Relaxed structures: Fd-3m C(111) on P63mc ZnS(0001)B [4H polytype]

9 cells of C(111) on 4 of ZnS(0001)B, with [1-10] along [11-20]; the film is strained by +0.6% and +0.6% in the plane and +0.1% along its normal. The learned potential PET-MAD placed the film on the substrate, for up to three pairs of terminations. DFT then relaxed up to 6 Å on each side of the interface, with the rest of the substrate held and the rest of the film rigid, and the same atoms of each slab alone.

The strained slab of Fd-3m C(111) alone (C126H9), relaxed in r2SCAN+rVV10:
135
Lattice="7.5918 0 0 3.7959 6.5747 0 0 0 28" pbc="T T F"
C 3.156 1.822 7.18
C 5.69 1.825 7.186
C 8.217 1.821 7.187
C 4.423 4.017 7.184
C 6.955 4.011 7.189
C 9.488 4.016 7.184
C 5.69 6.205 7.187
C 8.217 6.21 7.184
C 10.749 6.204 7.188
C 3.16 3.282 7.447
C 1.892 1.092 7.451
C 4.424 1.097 7.45
C 6.952 1.09 7.45
C 5.686 3.286 7.452
C 8.224 3.284 7.454
C 4.424 5.478 7.451
C 6.955 5.473 7.453
C 9.481 5.476 7.45
C 1.905 1.092 9.141
C 4.434 1.091 9.138
C 6.964 1.094 9.136
C 3.169 3.283 9.138
C 5.699 3.282 9.137
C 8.232 3.282 9.14
C 4.433 5.476 9.139
C 6.965 5.474 9.139
C 9.496 5.476 9.139
C 0.636 0.363 9.618
C 3.169 0.36 9.621
C 5.701 0.363 9.617
C 1.905 2.552 9.621
C 4.433 2.552 9.619
C 6.964 2.552 9.619
C 3.168 4.744 9.617
C 5.696 4.744 9.618
C 8.23 4.744 9.618
C 0.639 0.36 11.175
C 3.169 0.36 11.175
C 5.7 0.36 11.175
C 1.904 2.551 11.175
C 4.435 2.551 11.175
C 6.965 2.551 11.175
C 3.169 4.743 11.175
C 5.7 4.743 11.175
C 8.23 4.743 11.175
C 3.169 1.821 11.689
C 5.7 1.821 11.689
C 8.23 1.821 11.689
C 4.435 4.012 11.689
C 6.965 4.012 11.689
C 9.496 4.012 11.689
C 5.7 6.204 11.689
C 8.23 6.204 11.689
C 10.761 6.204 11.689
C 3.169 1.821 13.231
C 5.7 1.821 13.231
C 8.23 1.821 13.231
C 4.435 4.012 13.231
C 6.965 4.012 13.231
C 9.496 4.012 13.231
C 5.7 6.204 13.231
C 8.23 6.204 13.231
C 10.761 6.204 13.231
C 1.904 1.09 13.745
C 4.435 1.09 13.745
C 6.965 1.09 13.745
C 3.169 3.282 13.745
C 5.7 3.282 13.745
C 8.23 3.282 13.745
C 4.435 5.473 13.745
C 6.965 5.473 13.745
C 9.496 5.473 13.745
C 1.904 1.09 15.287
C 4.435 1.09 15.287
C 6.965 1.09 15.287
C 3.169 3.282 15.287
C 5.7 3.282 15.287
C 8.23 3.282 15.287
C 4.435 5.473 15.287
C 6.965 5.473 15.287
C 9.496 5.473 15.287
C 0.639 0.36 15.801
C 3.169 0.36 15.801
C 5.7 0.36 15.801
C 1.904 2.551 15.801
C 4.435 2.551 15.801
C 6.965 2.551 15.801
C 3.169 4.743 15.801
C 5.7 4.743 15.801
C 8.23 4.743 15.801
C 0.639 0.36 17.338
C 3.169 0.36 17.338
C 5.7 0.36 17.338
C 1.904 2.551 17.338
C 4.435 2.551 17.338
C 6.965 2.551 17.338
C 3.169 4.743 17.338
C 5.7 4.743 17.338
C 8.23 4.743 17.338
C 3.169 1.821 17.85
C 5.7 1.821 17.85
C 8.231 1.821 17.85
C 4.435 4.012 17.85
C 6.965 4.012 17.85
C 9.496 4.012 17.85
C 5.7 6.204 17.85
C 8.231 6.204 17.85
C 10.761 6.204 17.85
C 3.17 1.821 19.391
C 5.7 1.821 19.391
C 8.231 1.821 19.391
C 4.435 4.012 19.391
C 6.966 4.012 19.391
C 9.496 4.012 19.391
C 5.7 6.204 19.391
C 8.231 6.204 19.391
C 10.761 6.204 19.391
C 1.904 1.091 19.875
C 4.435 1.091 19.875
C 6.965 1.091 19.875
C 3.169 3.282 19.875
C 5.7 3.282 19.875
C 8.231 3.282 19.875
C 4.435 5.474 19.875
C 6.965 5.474 19.875
C 9.496 5.474 19.875
H 1.905 1.091 20.974
H 4.436 1.091 20.974
H 6.967 1.091 20.974
H 3.171 3.282 20.974
H 5.701 3.282 20.974
H 8.232 3.282 20.974
H 4.436 5.474 20.974
H 6.967 5.474 20.974
H 9.497 5.474 20.974
